Relaxed structures: Pm-3m TbHg(111) on Fm-3m Cu(111)

3 cells of TbHg(111) on 13 of Cu(111), with [1-21] along [3-41]; the film is strained by +0.5% and +0.5% in the plane and −0.1% along its normal. The learned potential PET-MAD placed the film on the substrate, for up to three pairs of terminations. DFT then relaxed up to 6 Å on each side of the interface, with the rest of the substrate held and the rest of the film rigid, and the same atoms of each slab alone.

The interface (78 Cu, 18 Hg and 18 Tb atoms), relaxed in r2SCAN+rVV10:
114
Lattice="-2.5239 8.7432 0 -6.3098 -6.5574 0 0 0 38.4" pbc="T T F"
Cu -6.309 -3.648 7.412
Cu -3.785 -3.648 7.412
Cu -7.571 -1.462 7.412
Cu -5.047 -1.462 7.412
Cu -2.523 -1.462 7.412
Cu -6.309 0.724 7.412
Cu -3.785 0.724 7.412
Cu -1.261 0.724 7.412
Cu -7.571 2.909 7.412
Cu -5.047 2.909 7.412
Cu -2.523 2.909 7.412
Cu -3.785 5.095 7.412
Cu -2.523 7.281 7.412
Cu -6.31 -5.106 9.44
Cu -5.048 -2.92 9.44
Cu -6.31 -0.734 9.44
Cu -3.786 -0.734 9.44
Cu -1.262 -0.734 9.44
Cu -7.572 1.452 9.44
Cu -5.048 1.452 9.44
Cu -2.524 1.452 9.44
Cu -6.31 3.638 9.44
Cu -3.786 3.638 9.44
Cu -1.262 3.638 9.44
Cu -5.048 5.823 9.44
Cu -2.524 5.823 9.44
Cu -5.043 -4.369 11.472
Cu -6.305 -2.184 11.472
Cu -3.781 -2.184 11.472
Cu -7.567 0.002 11.472
Cu -5.043 0.002 11.472
Cu -2.519 0.002 11.472
Cu -8.829 2.188 11.472
Cu -6.305 2.188 11.472
Cu -3.781 2.188 11.472
Cu -1.257 2.188 11.472
Cu -5.043 4.374 11.472
Cu -2.519 4.374 11.472
Cu -3.781 6.559 11.472
Cu -6.3 -3.632 13.527
Cu -3.776 -3.635 13.527
Cu -7.574 -1.447 13.52
Cu -5.051 -1.449 13.526
Cu -2.519 -1.442 13.524
Cu -6.31 0.734 13.529
Cu -3.788 0.731 13.53
Cu -1.257 0.743 13.52
Cu -7.566 2.924 13.53
Cu -5.04 2.919 13.52
Cu -2.519 2.926 13.501
Cu -3.791 5.118 13.528
Cu -2.521 7.302 13.533
Cu -3.775 3.677 15.546
Cu -6.298 -5.071 15.57
Cu -5.03 -2.894 15.575
Cu -6.339 -0.718 15.573
Cu -3.802 -0.722 15.583
Cu -1.266 -0.672 15.574
Cu -7.579 1.481 15.597
Cu -5.052 1.465 15.569
Cu -2.542 1.489 15.55
Cu -6.284 3.648 15.572
Cu -1.263 3.652 15.553
Cu -5.061 5.876 15.586
Cu -2.539 5.859 15.571
Cu -4.929 -4.375 17.588
Cu -6.29 -2.221 17.614
Cu -5.117 -0.038 17.594
Cu -2.572 0.064 17.613
Cu -1.292 2.178 17.589
Cu -3.791 2.286 17.588
Cu -2.45 4.389 17.592
Cu -4.974 4.45 17.612
Cu -3.794 6.702 17.596
Cu -6.277 -6.486 17.685
Cu -7.596 0.037 17.67
Cu -6.277 2.186 17.671
Cu -3.775 -2.147 17.752
Hg -6.235 -4.077 19.781
Hg -4.219 0.97 19.778
Hg -3.387 5.418 19.782
Tb -6.571 -1.051 20.218
Tb -1.445 -0.273 20.229
Tb -5.855 3.628 20.215
Hg -2.519 2.946 21.505
Hg -3.774 -2.145 21.602
Hg -7.558 1.488 21.746
Tb -5.951 -4.287 22.712
Tb -4.521 0.809 22.712
Tb -3.352 5.759 22.716
Hg -6.658 -1.36 23.616
Hg -1.619 -0.039 23.628
Hg -5.52 3.676 23.608
Tb -3.759 -2.159 24.757
Tb -7.545 1.483 24.757
Tb -2.497 2.941 24.757
Hg -5.862 -4.345 25.822
Hg -4.6 0.755 25.822
Hg -3.338 5.855 25.822
Tb -6.699 -1.431 26.862
Tb -1.651 0.026 26.862
Tb -5.437 3.669 26.862
Hg -3.757 -2.159 27.971
Hg -7.542 1.484 27.971
Hg -2.494 2.941 27.971
Tb -5.851 -4.343 29.054
Tb -4.589 0.757 29.054
Tb -3.327 5.858 29.054
Hg -6.7 -1.433 30.345
Hg -1.652 0.024 30.345
Hg -5.438 3.667 30.345
Tb -3.754 -2.159 31.011
Tb -7.54 1.484 31.011
Tb -2.492 2.941 31.011

The strained slab of Pm-3m TbHg(111) alone (18 Hg and 18 Tb atoms), relaxed in r2SCAN+rVV10:
36
Lattice="-2.5239 8.7432 0 -6.3098 -6.5574 0 0 0 25.6" pbc="T T F"
Hg -5.878 -4.339 7.166
Hg -4.619 0.763 7.166
Hg -3.354 5.865 7.166
Tb -6.713 -1.427 8.029
Tb -1.666 0.033 8.028
Tb -5.45 3.677 8.029
Hg -3.752 -2.157 8.954
Hg -7.538 1.486 8.954
Hg -2.49 2.943 8.954
Tb -5.854 -4.344 10.129
Tb -4.593 0.757 10.129
Tb -3.33 5.857 10.129
Hg -6.682 -1.43 11.169
Hg -1.634 0.027 11.169
Hg -5.42 3.671 11.169
Tb -3.741 -2.158 12.212
Tb -7.527 1.484 12.212
Tb -2.479 2.942 12.212
Hg -5.844 -4.344 13.277
Hg -4.582 0.756 13.277
Hg -3.321 5.856 13.277
Tb -6.681 -1.43 14.317
Tb -1.633 0.027 14.317
Tb -5.419 3.67 14.317
Hg -3.739 -2.158 15.425
Hg -7.525 1.485 15.425
Hg -2.477 2.942 15.425
Tb -5.833 -4.342 16.509
Tb -4.572 0.758 16.509
Tb -3.31 5.859 16.509
Hg -6.682 -1.432 17.799
Hg -1.634 0.025 17.799
Hg -5.42 3.668 17.799
Tb -3.736 -2.158 18.465
Tb -7.522 1.485 18.465
Tb -2.474 2.942 18.465

The interface (78 Cu, 18 Hg and 18 Tb atoms), relaxed in r2SCAN+rVV10:
114
Lattice="-2.5239 8.7432 0 -6.3098 -6.5574 0 0 0 38.4" pbc="T T F"
Cu -6.309 -3.648 7.472
Cu -3.785 -3.648 7.472
Cu -7.571 -1.462 7.472
Cu -5.047 -1.462 7.472
Cu -2.523 -1.462 7.472
Cu -6.309 0.724 7.472
Cu -3.785 0.724 7.472
Cu -1.261 0.724 7.472
Cu -7.571 2.909 7.472
Cu -5.047 2.909 7.472
Cu -2.523 2.909 7.472
Cu -3.785 5.095 7.472
Cu -2.523 7.281 7.472
Cu -6.31 -5.106 9.499
Cu -5.048 -2.92 9.499
Cu -6.31 -0.734 9.499
Cu -3.786 -0.734 9.499
Cu -1.262 -0.734 9.499
Cu -7.572 1.452 9.499
Cu -5.048 1.452 9.499
Cu -2.524 1.452 9.499
Cu -6.31 3.638 9.499
Cu -3.786 3.638 9.499
Cu -1.262 3.638 9.499
Cu -5.048 5.823 9.499
Cu -2.524 5.823 9.499
Cu -5.043 -4.369 11.532
Cu -6.305 -2.184 11.532
Cu -3.781 -2.184 11.532
Cu -7.567 0.002 11.532
Cu -5.043 0.002 11.532
Cu -2.519 0.002 11.532
Cu -8.829 2.188 11.532
Cu -6.305 2.188 11.532
Cu -3.781 2.188 11.532
Cu -1.257 2.188 11.532
Cu -5.043 4.374 11.532
Cu -2.519 4.374 11.532
Cu -3.781 6.559 11.532
Cu -6.302 -3.647 13.571
Cu -3.769 -3.639 13.602
Cu -2.542 -1.465 13.603
Cu -7.577 -1.446 13.586
Cu -5.069 -1.436 13.567
Cu -6.312 0.734 13.615
Cu -3.79 0.733 13.59
Cu -1.283 0.735 13.573
Cu -7.57 2.919 13.59
Cu -5.055 2.9 13.569
Cu -2.525 2.937 13.565
Cu -3.796 5.129 13.601
Cu -2.506 7.306 13.563
Cu -6.367 -5.118 15.611
Cu -5.045 -2.845 15.57
Cu -3.85 -0.741 15.62
Cu -1.241 -0.748 15.565
Cu -2.546 1.541 15.604
Cu -6.279 3.632 15.617
Cu -1.22 3.638 15.598
Cu -3.852 3.651 15.57
Cu -2.537 5.915 15.607
Cu -6.357 -0.7 15.698
Cu -5.052 1.442 15.684
Cu -7.562 1.494 15.693
Cu -5.06 5.842 15.805
Cu -5.037 -4.296 17.406
Cu -2.497 -0.003 17.386
Cu -2.575 4.4 17.375
Cu -6.332 -2.181 17.738
Cu -0.016 0.035 17.733
Cu -3.761 2.215 17.738
Cu -7.574 0.048 17.828
Cu -5.067 0.009 17.799
Cu -6.286 2.205 17.782
Cu -3.788 -2.167 17.909
Cu -1.265 2.202 17.909
Cu -5.045 4.394 17.95
Cu -3.796 6.584 17.94
Tb -3.011 0.252 19.846
Tb -2.094 4.621 19.84
Tb -5.022 -4.975 19.852
Hg -5.276 -1.931 20.254
Hg -4.573 2.907 20.308
Hg -2.806 7.672 20.29
Tb -6.326 0.671 21.393
Tb -5.077 5.811 21.402
Tb -1.234 2.151 21.873
Hg -3.395 -0.104 22.836
Hg -7.072 3.601 22.838
Hg -2.115 5.129 22.831
Tb -5.467 -2.206 23.54
Tb -4.215 2.872 23.508
Tb -2.942 7.965 23.53
Hg -6.312 0.687 24.784
Hg -1.264 2.144 24.784
Hg -5.05 5.787 24.784
Tb -3.368 -0.042 25.849
Tb -7.154 3.601 25.849
Tb -2.106 5.058 25.849
Hg -5.474 -2.226 26.872
Hg -4.212 2.874 26.872
Hg -2.95 7.974 26.872
Tb -6.308 0.689 27.936
Tb -1.26 2.146 27.936
Tb -5.046 5.789 27.936
Hg -3.368 -0.044 29.118
Hg -7.154 3.599 29.118
Hg -2.106 5.056 29.118
Tb -5.469 -2.232 30.023
Tb -4.207 2.869 30.023
Tb -2.945 7.969 30.023
Hg -6.315 0.684 30.927
Hg -1.267 2.141 30.927
Hg -5.053 5.784 30.927

The strained slab of Pm-3m TbHg(111) alone (18 Hg and 18 Tb atoms), relaxed in r2SCAN+rVV10:
36
Lattice="-2.5239 8.7432 0 -6.3098 -6.5574 0 0 0 25.6" pbc="T T F"
Tb -3.379 -0.04 7.258
Tb -7.192 3.595 7.255
Tb -2.122 5.025 7.257
Hg -5.47 -2.23 7.959
Hg -4.236 2.862 7.966
Hg -2.953 7.943 7.954
Tb -6.357 0.679 9.156
Tb -1.305 2.134 9.183
Tb -5.092 5.783 9.157
Hg -3.419 -0.055 10.278
Hg -7.189 3.594 10.276
Hg -2.152 5.064 10.277
Tb -5.515 -2.231 11.231
Tb -4.252 2.868 11.229
Tb -2.992 7.968 11.232
Hg -6.329 0.677 12.326
Hg -1.281 2.134 12.326
Hg -5.067 5.777 12.326
Tb -3.384 -0.052 13.391
Tb -7.17 3.591 13.391
Tb -2.122 5.048 13.391
Hg -5.49 -2.236 14.414
Hg -4.228 2.864 14.414
Hg -2.966 7.964 14.414
Tb -6.325 0.679 15.479
Tb -1.277 2.136 15.479
Tb -5.063 5.779 15.479
Hg -3.384 -0.054 16.66
Hg -7.17 3.589 16.66
Hg -2.122 5.046 16.66
Tb -5.486 -2.242 17.565
Tb -4.223 2.859 17.565
Tb -2.962 7.959 17.565
Hg -6.332 0.674 18.47
Hg -1.284 2.131 18.47
Hg -5.07 5.774 18.47
